Relaxed structures from a DFT study of CH3C(CH)O adsorbed on Rh(111)

They can include metastable forms and reference structures, such as a clean host or a free molecule. Learned potentials proposed many of the starting structures, and made any amorphous part.

A slab (C3H4ORh64), relaxed in rev-vdW-DF2 with the first 32 atoms held:
72
Lattice="10.7803 0 0 -5.3901 9.336 0 0 0 25" pbc="T T F"
Rh 0 1.556 6
Rh 2.695 1.556 6
Rh 5.39 1.556 6
Rh 8.085 1.556 6
Rh -1.347 3.89 6
Rh 1.347 3.89 6
Rh 4.043 3.89 6
Rh 6.738 3.89 6
Rh -2.695 6.224 6
Rh 0 6.224 6
Rh 2.695 6.224 6
Rh 5.39 6.224 6
Rh -4.043 8.558 6
Rh -1.348 8.558 6
Rh 1.348 8.558 6
Rh 4.043 8.558 6
Rh 1.347 0.778 8.2
Rh 4.043 0.778 8.2
Rh 6.738 0.778 8.2
Rh 9.433 0.778 8.2
Rh 0 3.112 8.2
Rh 2.695 3.112 8.2
Rh 5.39 3.112 8.2
Rh 8.085 3.112 8.2
Rh -1.347 5.446 8.2
Rh 1.347 5.446 8.2
Rh 4.043 5.446 8.2
Rh 6.738 5.446 8.2
Rh -2.695 7.78 8.2
Rh 0 7.78 8.2
Rh 2.695 7.78 8.2
Rh 5.39 7.78 8.2
Rh 5.375 0.003 10.362
Rh 8.086 -0.001 10.365
Rh 1.341 2.334 10.365
Rh 4.032 2.34 10.37
Rh 6.727 2.346 10.362
Rh 9.425 2.339 10.366
Rh -2.703 4.684 10.381
Rh -0.009 4.673 10.362
Rh 2.692 4.674 10.365
Rh 5.388 4.676 10.371
Rh -1.366 7.001 10.381
Rh 1.339 7.006 10.366
Rh 4.044 7.003 10.366
Rh 6.729 7.007 10.381
Rh -2.703 9.334 10.371
Rh 5.39 9.334 10.366
Rh -0.014 1.575 12.53
Rh 2.677 1.553 12.532
Rh 5.378 1.563 12.532
Rh 8.063 1.569 12.528
Rh -1.348 3.88 12.525
Rh 1.344 3.892 12.527
Rh 4.036 3.908 12.532
Rh 6.721 3.886 12.524
Rh 0.009 6.23 12.525
Rh 2.672 6.227 12.53
Rh -1.352 8.574 12.524
Rh 1.325 8.571 12.528
Rh 3.988 8.59 12.518
Rh -2.672 6.211 12.609
Rh 5.369 6.24 12.612
Rh -4.066 8.569 12.612
C 5.88 7.497 14.184
O -2.872 6.33 14.659
H 5.05 7.977 14.734
C -3.912 6.937 15.073
C 6.702 7.06 16.559
H -4.11 8.124 16.84
H 5.743 6.615 16.866
H -3.253 6.564 17.083

A slab (C3H4ORh64), relaxed in rev-vdW-DF2 with the first 32 atoms held:
72
Lattice="10.7803 0 0 -5.3901 9.336 0 0 0 25" pbc="T T F"
Rh 0 1.556 6
Rh 2.695 1.556 6
Rh 5.39 1.556 6
Rh 8.085 1.556 6
Rh -1.347 3.89 6
Rh 1.347 3.89 6
Rh 4.043 3.89 6
Rh 6.738 3.89 6
Rh -2.695 6.224 6
Rh 0 6.224 6
Rh 2.695 6.224 6
Rh 5.39 6.224 6
Rh -4.043 8.558 6
Rh -1.348 8.558 6
Rh 1.348 8.558 6
Rh 4.043 8.558 6
Rh 1.347 0.778 8.2
Rh 4.043 0.778 8.2
Rh 6.738 0.778 8.2
Rh 9.433 0.778 8.2
Rh 0 3.112 8.2
Rh 2.695 3.112 8.2
Rh 5.39 3.112 8.2
Rh 8.085 3.112 8.2
Rh -1.347 5.446 8.2
Rh 1.347 5.446 8.2
Rh 4.043 5.446 8.2
Rh 6.738 5.446 8.2
Rh -2.695 7.78 8.2
Rh 0 7.78 8.2
Rh 2.695 7.78 8.2
Rh 5.39 7.78 8.2
Rh 2.693 0.002 10.364
Rh 5.387 0.009 10.369
Rh 8.078 0.009 10.366
Rh 10.771 0.003 10.363
Rh 1.343 2.331 10.373
Rh 4.045 2.336 10.367
Rh 6.732 2.333 10.382
Rh 9.421 2.335 10.368
Rh -0.01 4.661 10.362
Rh 2.696 4.662 10.362
Rh 5.395 4.662 10.381
Rh 8.07 4.661 10.384
Rh -1.354 7.002 10.364
Rh 1.342 7.009 10.366
Rh 4.038 7.002 10.367
Rh 6.732 7 10.362
Rh -0.018 1.553 12.533
Rh 2.701 1.551 12.531
Rh -1.339 3.889 12.524
Rh 1.34 3.887 12.531
Rh 4.017 3.892 12.527
Rh -2.693 6.238 12.525
Rh -0.007 6.212 12.528
Rh 2.684 6.214 12.528
Rh 5.374 6.243 12.524
Rh 1.342 8.514 12.515
Rh 4.044 8.55 12.532
Rh -4.049 8.564 12.528
Rh -1.366 8.551 12.532
Rh 5.385 1.547 12.618
Rh 8.081 1.543 12.62
Rh 6.727 3.926 12.604
C 6.729 1.379 14.189
H 6.729 0.421 14.739
O 6.72 3.72 14.658
C 6.726 2.517 15.075
C 6.727 2.314 16.562
H 5.84 1.734 16.858
H 7.612 1.728 16.855
H 6.731 3.278 17.083
